Relaxed structures: amorphous As31Te56.6Se12.4

A learned potential made each cell by melting and quenching, and set its density. DFT then relaxed only the atoms.

A cell of the glass (As24Se10Te44), relaxed in r2SCAN-D3:
78
Lattice="13.7048 0 0 0 13.7048 0 0 0 13.7048" pbc="T T T"
Te 4.251 9.782 0.066
As 8.866 2.68 0.233
Se 8.376 6.309 0.258
Te 12.329 9.564 0.337
As 12.734 3.135 0.554
Te 4.243 6.692 0.937
Te 9.549 0.34 1.173
Te 5.618 0.641 1.286
As 12.711 11.776 1.684
Se 1.441 12.144 1.777
Te 2.13 9.715 1.899
As 7.322 10.679 1.965
Te 7.065 2.888 2.179
Te 6.834 6.695 2.189
Te 0.629 6.365 2.285
Te 12.132 7.95 2.587
Se 9.606 10.532 2.719
As 13.23 3.26 2.991
As 6.827 12.859 3.121
Se 12.572 0.925 3.326
Te 10.82 4.318 3.291
Te 3.127 1.987 3.737
As 5.981 9.393 3.669
Te 4.907 11.69 4.448
Se 3.006 7.338 5.009
As 9.135 10.981 5.029
Se 5.711 5.272 5.236
Te 13.576 11.568 5.184
Te 2.208 0.042 5.437
Te 7.801 8.755 5.436
As 13.236 0.452 5.57
Te 1.989 3.639 5.762
Te 7.035 1.671 5.932
Te 10.928 3.699 5.946
Te 11.391 10.086 6.161
As 3.644 5.545 6.502
Te 2.807 9.409 6.542
As 10.698 6.201 6.601
As 7.279 4.144 6.67
Te 13.119 7.253 6.889
Se 10.523 0.432 7.774
Te 6.855 12.103 8.029
Te 0.67 5.109 8.101
Te 5.037 8.962 8.298
As 7.159 0.964 8.463
Te 3.135 12.231 8.526
As 9.481 11.837 8.554
Se 0.233 0.77 8.738
Se 9.924 5.789 8.863
Te 9.367 8.995 8.943
Te 4.664 1.662 9.114
Te 5.745 4.263 9.052
As 9.504 3.421 9.155
Te 12.795 10.843 9.207
As 11.779 0.459 9.777
As 2.572 6.007 10.041
As 3.92 10.363 10.255
As 12.609 7.025 10.439
As 1.734 13.596 10.425
Te 7.147 7.838 10.505
As 11.348 9.228 10.708
As 7.779 4.173 10.817
As 5.465 12.277 10.829
Te 11.342 2.858 10.872
Te 1.659 3.711 10.934
Te 9.519 12.328 11.167
Te 1.229 7.908 11.272
Te 0.498 11.574 11.567
Te 7.153 1.959 12.034
Te 4.895 6.015 12.045
Se 7.305 11.57 12.266
Te 11.639 6.296 12.836
Te 7.98 8.732 12.961
Te 3.79 12.509 12.994
Te 3.176 3.08 13.197
Te 11.855 13.286 13.381
Te 0.934 1.414 13.569
As 0.199 5.22 13.575

A cell of the glass (As26Se10Te47), relaxed in r2SCAN-D3:
83
Lattice="13.9884 0 0 0 13.9884 0 0 0 13.9884" pbc="T T T"
Te 9.942 4.395 0.545
Te 9.105 8.613 0.516
Te 12.877 11.128 0.692
Se 1.982 11.979 0.765
Se 13.887 1.775 1.475
Te 5.166 0.117 1.806
Se 3.148 3.86 1.822
Te 10.29 10.693 1.824
Te 3.87 7.93 1.854
Te 9.542 0.676 2.131
Te 13.658 5.657 2.327
As 8.668 3.193 2.529
Te 5.674 10.007 2.512
As 2.05 1.734 2.612
Te 11.094 6.451 2.892
As 2.216 10.88 2.988
Te 13.877 9.63 3.202
Te 7.37 13.214 3.193
Te 5.27 6.367 3.769
As 0.958 7.31 3.989
Te 5.291 2.685 4.302
Te 12.089 12.611 4.275
Te 1.338 12.999 4.301
As 1.224 3.199 4.497
Te 10.077 4.399 4.475
Te 11.625 1.415 4.59
Se 8.447 7.845 4.652
As 6.097 8.749 4.8
As 9.382 9.91 5.287
Te 3.94 13.187 5.416
Se 13.409 7.633 5.832
Te 3.258 9.252 5.819
As 3.25 3.072 5.962
Te 13.884 1.667 6.193
Te 3.208 5.734 6.223
Te 7.173 11.098 6.203
Te 6.357 1.306 6.501
As 8.351 2.999 6.802
Te 13.118 5.297 6.785
Te 12.922 11.932 6.798
Te 9.007 13.109 6.971
Te 6.808 5.084 7.166
As 2.357 12.929 7.434
Se 10.223 9.329 7.494
Te 9.134 6.25 8.071
As 10.745 11.516 8.234
Te 1.47 4.964 8.338
Te 2.896 10.383 8.274
As 6.655 9.153 9.117
Te 10.955 1.028 9.164
As 8.641 2.336 9.198
Te 3.349 0.482 9.299
Te 0.136 8.447 9.372
Te 13.225 2.71 9.549
As 4.587 7.869 9.75
Te 5.756 11.472 9.986
Te 4.171 4.049 10.143
As 11.731 7.738 10.216
Te 9.38 4.558 10.316
As 6.015 5.922 10.444
Te 13.412 12.694 10.368
As 7.831 13.053 10.615
Te 8.304 8.452 11.045
Te 2.153 12.61 10.955
Se 6.242 0.759 11.37
As 0.47 9.71 11.642
As 11.982 9.546 11.948
Se 11.798 6.105 12.032
Se 4.214 8.468 12.077
Te 13.526 3.133 12.263
As 3.178 4.948 12.416
Te 9.712 2.269 12.666
As 5.213 6.373 12.796
Te 8.797 12.192 12.914
Te 12.399 13.414 12.884
As 7.374 9.95 12.988
As 0.609 0.93 13.327
Te 0.992 7.797 13.397
As 7.318 1.274 13.46
As 3.93 2.95 13.701
As 12.374 7.802 13.701
Se 6.285 3.464 13.792
Te 4.389 12.199 13.864

A cell of the glass (As24Se10Te45), relaxed in r2SCAN-D3:
79
Lattice="13.7702 0 0 0 13.7702 0 0 0 13.7702" pbc="T T T"
Te 0.423 1.148 0.035
As 8.279 0.147 0.327
Te 9.007 6.609 0.316
Te 12.265 7.721 0.542
As 1.697 5.165 0.801
Te 6.235 9.337 0.774
Se 5.943 13.537 0.875
Te 1.041 8.756 1.144
Te 2.12 12.994 1.193
As 9.262 11.998 1.479
As 6.674 3.018 1.738
Te 3.514 3.403 1.659
Se 12.552 11.126 1.862
As 11.31 13.216 2.06
Te 9.046 1.889 2.225
Te 8.625 8.672 2.162
As 6.753 5.464 2.407
Se 2.09 6.853 2.469
As 6.281 12.285 2.947
Te 3.967 11.014 3.068
Te 11.465 7.608 3.247
As 10.397 5.153 3.43
Te 4.606 4.673 3.913
Te 13.4 1.44 4.116
Te 0.043 4.104 4.325
Te 4.79 8.362 4.34
Se 8.235 5.671 4.358
Te 5.661 0.479 4.592
Te 10.83 11.12 4.845
Se 0.963 10.76 4.935
As 2.722 12.438 5.14
Te 7.072 9.544 5.2
As 11.615 4.997 5.599
As 7.996 0.148 5.729
As 8.284 2.627 5.736
Se 0.493 7.35 5.66
Te 10.539 8.861 6.412
Se 11.169 13.052 6.444
Te 0.988 0.864 6.538
As 1.886 9.178 6.537
Te 5.032 6.454 6.605
Te 10.652 2.914 6.851
Te 4.898 2.524 7.388
Te 3.767 11.543 7.417
As 13.317 12.548 7.436
As 12.852 7.561 7.595
As 7.272 3.404 7.886
Te 6.32 8.494 8
Te 7.211 13.362 8.19
Se 0.389 9.398 8.451
Te 3.168 4.396 8.635
Te 9.786 6.367 8.947
Te 9.783 10.55 8.922
Te 3.017 0.027 8.995
Te 0.152 5.153 9.077
Se 8.136 1.657 9.338
Te 12.635 13.408 9.836
Te 4.41 8.382 10.181
Te 11.007 8.464 10.298
Te 1.915 2.703 10.575
Te 6.28 10.662 10.858
As 1.261 13.068 10.865
Te 8.908 4.84 11.041
Te 10.825 2.828 11.085
As 6.279 6.881 11.293
Te 1.819 10.506 11.275
Te 8.915 12.158 11.278
Te 13.21 6.175 11.535
As 5.545 3.762 11.753
Te 2.753 6.225 12.409
As 7.546 8.727 12.373
Te 3.84 1.946 12.473
Te 3.649 11.807 12.874
Te 12.334 3.953 13.033
Se 7.344 3.022 13.146
As 5.181 5.745 13.201
As 10.001 10.701 13.248
As 12.413 11.375 13.207
As 11.846 0.01 13.462

A cell of the glass (As26Se10Te46), relaxed in r2SCAN-D3:
82
Lattice="13.925 0 0 0 13.925 0 0 0 13.925" pbc="T T T"
As 8.823 6.958 0.14
Te 10.57 10.379 0.23
Te 2.441 8.968 0.351
Te 4.55 12.92 0.714
Te 13.643 1.149 0.753
As 5.235 6.019 0.769
Te 6.55 11.062 0.934
Te 0.997 11.146 1.301
Te 11.66 4.689 1.416
Te 0.178 5.917 1.508
Te 7.953 1.017 1.591
As 9.21 8.776 1.808
Te 8.109 5.313 2.051
As 5.418 0.932 2.283
Te 11.544 1.122 2.594
Te 4.307 7.538 2.741
Te 1.863 4.065 2.764
As 11.26 7.792 2.754
Te 1.919 0.796 3.14
As 11.851 12.539 3.418
As 10.321 5.624 3.527
Te 2.292 11.639 3.703
Se 9.473 12.404 3.771
Te 8.268 2.287 3.989
As 5.811 5.869 4.275
Te 5.706 13.137 4.334
Te 1.805 9.057 4.689
Te 11.555 9.306 4.901
As 9.142 10.315 4.915
As 4.55 2.678 5.208
Te 1.277 5.105 5.349
Se 5.72 9.699 5.41
As 2.274 1.658 5.645
As 7.585 0.393 5.733
As 12.659 1.67 5.839
Te 7.103 7.581 5.771
Te 12.68 12.971 5.906
Te 12.304 5.325 5.95
Te 4.158 5.103 6.209
Te 2.977 13.322 6.695
Se 10.436 2.077 6.807
Te 3.673 9.482 6.95
Te 6.152 2.113 7.174
Se 9.079 10.865 7.318
As 0.707 7.886 7.644
Se 13.755 10.102 7.757
Te 0.118 2.008 8.147
As 10.142 8.812 8.086
Te 8.784 5.085 8.207
As 12.659 6.488 8.267
As 0.918 13.465 8.451
Te 6.013 12.754 9.028
As 10.944 1.83 9.131
Te 5.671 10.043 9.286
Se 8.701 1.009 9.42
As 0.611 5.233 9.405
Te 5.457 6.686 9.502
As 12.063 9.758 9.452
Te 10.971 12.121 9.543
Te 3.592 3.418 9.858
As 10.659 4.248 9.88
Se 1.588 7.394 9.866
Se 9.006 8.648 10.211
As 7.973 6.427 10.267
Te 2.613 13.915 10.516
Te 1.713 11.317 11.237
As 5.05 4.94 11.426
As 1.822 2.45 11.632
Te 11.727 6.914 11.674
As 5.633 13.052 11.685
As 8.697 1.181 11.814
Te 4.067 9.956 11.758
Te 13.621 4.882 11.894
Te 12.502 12.403 11.876
Se 6.312 1.438 11.982
Te 12.461 1.263 12.109
Te 9.341 3.782 12.071
Te 7.788 11.717 12.417
Te 3.215 6.091 12.994
Se 6.573 7.569 13.388
Te 12.822 8.895 13.395
Te 3.041 2.193 13.851

A cell of the glass (As24Se10Te45), relaxed in r2SCAN-D3:
79
Lattice="13.7702 0 0 0 13.7702 0 0 0 13.7702" pbc="T T T"
Te 7.398 7.287 0.101
Te 11.433 6.083 0.585
As 5.292 1.144 0.774
As 10.57 3.621 0.957
As 3.945 3.179 1.081
Te 1.475 13.256 1.178
Te 8.798 12.079 1.294
Te 4.215 7.471 1.624
As 7.382 1.967 1.936
Te 12.861 2.669 1.895
Te 12.449 10.048 1.905
Te 2.532 9.6 2.061
As 11.31 12.404 2.165
Te 7.043 4.569 2.368
Te 4.083 13.137 2.361
Te 8.388 9.678 2.468
As 12.653 6.474 2.918
Te 3.087 2.623 3.471
Te 2.457 5.355 3.882
As 5.372 10.515 3.978
Te 12.176 4.182 4.083
Te 5.37 7.841 4.18
Te 7.088 0.851 4.284
Te 0.654 12.271 4.296
Se 11.02 7.458 4.382
As 12.396 9.433 4.542
As 7.712 10.862 4.74
Te 1.086 8.285 4.976
Te 7.747 4.686 5.167
Te 10.549 12.175 5.327
As 8.975 2.373 5.378
As 2.858 13.312 5.356
Se 4.047 11.211 5.944
As 1.474 4.332 6.046
Te 12.408 1.474 6.365
As 12.932 12.718 6.439
Te 8.343 9.026 6.51
As 5.221 5.47 6.875
Te 0.325 6.542 6.977
Te 5.285 1.292 7.074
Te 4.43 8.086 7.062
Te 7.003 12.869 7.253
Se 3.398 4.064 7.593
As 10.032 10.762 7.564
As 8.239 2.47 7.761
Se 11.905 9.253 7.802
Te 1.779 13.497 7.971
As 0.594 2.083 8.097
As 9.153 0.245 8.342
Te 10.4 3.781 8.433
Se 1.465 9.743 8.421
Te 8.89 6.138 8.964
Te 5.399 9.836 9.037
As 13.194 10.736 9.248
Te 6.35 5.31 9.372
Te 4.398 0.777 9.704
Se 13.055 5.326 9.918
Te 3.046 10.913 10.13
Te 12.989 1.41 10.229
Se 2.963 6.82 10.226
Se 8.241 9.432 10.826
As 0.664 7.056 10.937
Te 8.395 13.708 10.855
Te 6.517 1.913 11.118
Se 3.058 3.604 11.391
As 6.128 8.631 11.585
As 13.123 3.605 11.666
Te 12.803 9.675 11.658
Te 11.004 11.8 11.874
Te 10.563 3.223 12.136
As 3.375 5.787 12.369
Te 2.501 0.079 12.452
Te 9.722 8.028 12.615
Te 5.331 10.848 12.823
Te 6.92 4.737 12.911
Te 2.71 9.967 13.006
Se 1.104 6.249 13.173
As 2.051 2.54 13.299
Te 12.136 13.544 13.674

A cell of the glass (As24Se10Te44), relaxed in r2SCAN-D3:
78
Lattice="13.7048 0 0 0 13.7048 0 0 0 13.7048" pbc="T T T"
As 3.873 10.625 0.42
As 12.33 11.606 0.351
Te 8.92 11.193 0.789
As 0.992 11.613 1.133
Te 9.931 1.508 1.231
As 2.857 7.735 1.246
Te 9.421 8.648 1.608
Se 1.303 5.895 1.695
As 8.644 3.774 1.781
Te 6.287 5.848 1.799
Te 0.521 1.816 1.88
Se 6.414 0.816 2.095
As 0.322 9.5 2.269
Se 11.724 12.503 2.513
Te 11.917 2.973 2.663
As 4.27 0.913 3.164
Te 3.934 4.211 3.2
Te 5.52 10.154 3.361
As 7.685 2.297 3.535
Te 4.074 7.714 3.635
As 12.073 10.38 3.573
Te 12.367 6.623 3.682
Te 3.648 12.077 4.152
Te 8.402 8.789 4.255
As 1.555 9.619 4.551
As 5.987 3.514 4.881
Te 9.94 6.576 4.998
Te 1.774 3.53 5.085
Te 1.008 0.472 5.211
Se 10.763 0.254 5.375
Se 5.067 1.357 5.391
Te 0.539 7.338 5.553
Te 13.551 11.324 5.656
Se 11.538 3.557 6.181
Te 9.173 12.119 6.412
As 6.105 10.024 7.032
As 3.498 4.067 7.082
As 4.513 8.112 7.235
As 11.26 1.476 7.34
Te 7.928 2.798 7.284
As 4.306 11.776 7.486
Te 2.498 9.844 7.642
Te 7.655 6.934 7.74
Te 0.211 0.999 7.759
As 11.226 5.002 8.117
As 6.772 0.719 8.335
Se 2.209 5.639 8.322
Te 3.457 1.949 8.669
Te 8.922 12.956 8.968
Te 9.948 8.01 9.278
As 6.349 9.795 9.509
Te 9.323 3.769 9.645
Te 6.079 5.834 9.747
As 4.598 7.997 9.739
Te 13.058 4.287 9.842
Se 4.957 11.693 9.859
Te 11.565 10.987 9.97
Te 13.066 8.75 10.531
Te 5.946 1.671 10.631
Te 2.996 4.36 10.637
Se 13.023 13.007 10.787
As 11.262 3.191 11.491
Te 2.109 6.917 11.741
Te 9.037 7.878 11.819
Te 8.012 10.696 11.895
Te 2.344 13.109 11.862
Te 8.438 1.429 12.085
As 1.834 10.659 12.682
Se 11.994 13.665 12.816
Te 10.478 5.132 12.939
Te 1.038 2.708 12.962
Te 5.603 8.916 12.999
Te 4.776 12.957 13.215
Te 3.824 3.126 13.304
As 0.165 5.914 13.265
Te 12.673 8.372 13.267
Te 7.032 3.895 13.427
As 4.505 6.477 13.563
